Relaxed surfaces of NdTaO4 (I41/a)

Miller indices refer to the conventional cell with roughly a = 5.3 Å, c = 11.4 Å. A slab's termination, or an adsorbate's site, needn't be the most stable one. Unless it was free, the lattice is the bulk crystal's, which may come from another functional.

A (001) slab (4 Nd, 16 O and 4 Ta atoms), relaxed in r2SCAN:
24
Lattice="5.3361 0 0 0 5.3361 0 0 0 26.0618" pbc="T T F"
O 4.18 3.018 7.865
O 1.156 4.986 7.865
Nd 2.668 1.334 8.765
Ta 0 4.002 8.891
O 4.3 0.02 9.769
O 1.036 2.648 9.769
O 3.646 2.722 10.605
O 1.69 5.283 10.605
Nd 0 1.334 11.615
Ta 2.668 4.002 11.572
O 1.378 3.113 12.589
O 3.958 4.891 12.589
O 1.378 0.445 13.472
O 3.958 2.223 13.472
Nd 0 4.002 14.447
Ta 2.668 1.334 14.489
O 3.646 0.053 15.457
O 1.69 2.615 15.457
O 4.3 2.688 16.293
O 1.036 5.317 16.293
Ta 0 1.334 17.171
Nd 2.668 4.002 17.297
O 4.18 0.35 18.196
O 1.156 2.318 18.196

A (114) slab (10 Nd, 40 O and 10 Ta atoms), relaxed in r2SCAN:
60
Lattice="7.5464 0 0 3.7732 9.4546 0 0 0 29.2166" pbc="T T F"
O 8.246 8.192 8.161
Nd 10.365 8.088 9.497
Ta 7.018 8.189 9.504
O 5.145 8.877 9.482
O 3.382 1.252 9.785
O 6.765 6.405 9.813
O 6.487 1.065 9.892
O 2.954 5.828 10.036
Nd 1.162 1.598 10.531
O 5.026 3.621 10.587
Ta 4.923 1.802 10.689
O 8.424 8.555 10.74
O 2.365 3.312 11.727
Ta 2.838 5.131 11.722
Nd 6.508 5.133 11.747
O 3.336 7.937 11.906
O 7.034 2.712 12.228
O 6.272 7.491 12.329
O 8.815 5.928 12.36
O 4.638 1.292 12.499
O 1.396 0.674 12.587
O 4.397 5.404 12.78
Ta 4.776 8.323 13.013
Nd 8.539 8.276 12.979
Ta 6.613 2.047 13.928
Nd 2.838 2.109 13.981
O 6.529 0.151 14.083
O 6.949 4.921 14.262
O 6.812 9.168 14.485
O 2.459 4.419 14.556
O 5.087 2.864 14.661
O 4.507 7.569 14.732
O 8.144 2.361 14.954
O 8.564 7.132 15.134
Nd 4.708 5.173 15.236
Ta 8.48 5.236 15.289
Ta 6.543 8.414 16.203
Nd 10.327 8.461 16.237
O 3.149 1.879 16.437
O 6.151 6.609 16.629
O 2.909 5.991 16.718
O 6.278 1.354 16.857
O 5.047 9.246 16.888
O 8.058 4.571 16.989
O 7.983 8.8 17.311
Nd 1.038 2.149 17.47
Ta 4.708 2.151 17.495
O 5.181 3.97 17.49
Ta 2.624 5.481 18.528
O 10.442 8.182 18.476
O 2.52 3.662 18.629
Nd 6.384 5.684 18.685
O 4.592 1.454 19.181
O 8.606 6.217 19.325
O 0.782 0.877 19.404
O 4.164 6.03 19.431
O 6.174 7.86 19.734
Ta 4.301 8.548 19.712
Nd 8.501 8.649 19.72
O 10.62 8.545 21.056

A (112) slab (8 Nd, 32 O and 8 Ta atoms), relaxed in r2SCAN:
48
Lattice="6.8322 0 0 0 7.5464 0 0 0 28.6519" pbc="T T F"
O 1.415 1.315 7.985
O 4.48 0.621 8.905
O 0.015 6.375 9.024
O 4.143 4.997 9.135
Ta 5.112 6.585 9.614
Ta 1.655 1.044 9.696
Nd 4.965 2.751 9.736
Nd 1.749 4.91 9.7
O 2.649 2.628 10.159
O 2.451 6.937 10.377
O 6.819 1.456 10.471
O 6.462 4.366 10.854
O 5.122 6.845 11.487
O 2.314 4.521 11.944
O 4.642 2.525 12.05
O 2.006 1.241 12.501
Ta 2.907 2.874 12.672
Ta 6.447 4.748 12.699
Nd 6.426 0.936 12.795
Nd 3.05 6.647 12.789
O 0.603 6.293 13.043
O 0.324 3.19 13.478
O 4.781 5.013 13.491
O 4.446 0.602 14.149
O 2.967 3.171 14.503
O 0.257 0.583 15.174
O 2.632 6.306 15.161
O 6.81 5.027 15.609
Nd 0.988 2.837 15.857
Nd 4.363 4.673 15.863
Ta 4.506 0.899 15.98
Ta 0.966 6.572 15.953
O 5.407 2.533 16.151
O 2.771 1.249 16.602
O 5.1 6.798 16.708
O 2.291 4.475 17.165
O 0.951 6.953 17.798
O 0.594 2.317 18.18
O 4.962 4.383 18.275
O 4.764 1.145 18.493
Nd 2.448 1.023 18.916
Ta 5.758 2.729 18.956
Ta 2.301 4.735 19.037
Nd 5.664 6.409 18.952
O 3.27 6.322 19.517
O 0.566 4.945 19.628
O 2.933 3.152 19.746
O 5.998 2.458 20.667
